Relaxed structures: YCuOSe

In YCuOSe, every Cu atom was replaced by Ag or Au. Each began in the structure of YCuOSe, and the atoms and the lattice relaxed within its symmetry.

YCuOSe (P4/nmm), relaxed in MS-PBEl (VASP):
{"group": "P4/nmm", "origin": 2, "cell": {"a": 3.889, "c": 8.711}, "sites": [["Cu", "2a", 0.25, 0.75, 0], ["O", "2b", 0.25, 0.75, 0.5], ["Se", "2c", 0.25, 0.25, 0.18], ["Y", "2c", 0.25, 0.25, 0.6283]]}

YAgOSe (P4/nmm), unstable to distortion according to a learned potential, relaxed in MS-PBEl (VASP):
{"group": "P4/nmm", "origin": 2, "cell": {"a": 3.956, "c": 9.411}, "sites": [["Ag", "2a", 0.25, 0.75, 0], ["O", "2b", 0.25, 0.75, 0.5], ["Se", "2c", 0.25, 0.25, 0.2071], ["Y", "2c", 0.25, 0.25, 0.6162]]}

YAuOSe (P4/nmm), unstable to distortion according to a learned potential, relaxed in PBEsol (VASP):
{"group": "P4/nmm", "origin": 2, "cell": {"a": 3.892, "c": 9.328}, "sites": [["Au", "2a", 0.25, 0.75, 0], ["O", "2b", 0.25, 0.75, 0.5], ["Se", "2c", 0.25, 0.25, 0.2167], ["Y", "2c", 0.25, 0.25, 0.6184]]}

YAuOSe (P4/nmm), unstable to distortion according to a learned potential, relaxed in r2SCAN (VASP):
{"group": "P4/nmm", "origin": 2, "cell": {"a": 3.918, "c": 9.546}, "sites": [["Au", "2a", 0.25, 0.75, 0], ["O", "2b", 0.25, 0.75, 0.5], ["Se", "2c", 0.25, 0.25, 0.2164], ["Y", "2c", 0.25, 0.25, 0.616]]}

YAuOSe (P4/nmm), unstable to distortion according to a learned potential, relaxed in MS-PBEl (VASP):
{"group": "P4/nmm", "origin": 2, "cell": {"a": 3.918, "c": 9.515}, "sites": [["Au", "2a", 0.25, 0.75, 0], ["O", "2b", 0.25, 0.75, 0.5], ["Se", "2c", 0.25, 0.25, 0.2134], ["Y", "2c", 0.25, 0.25, 0.6174]]}
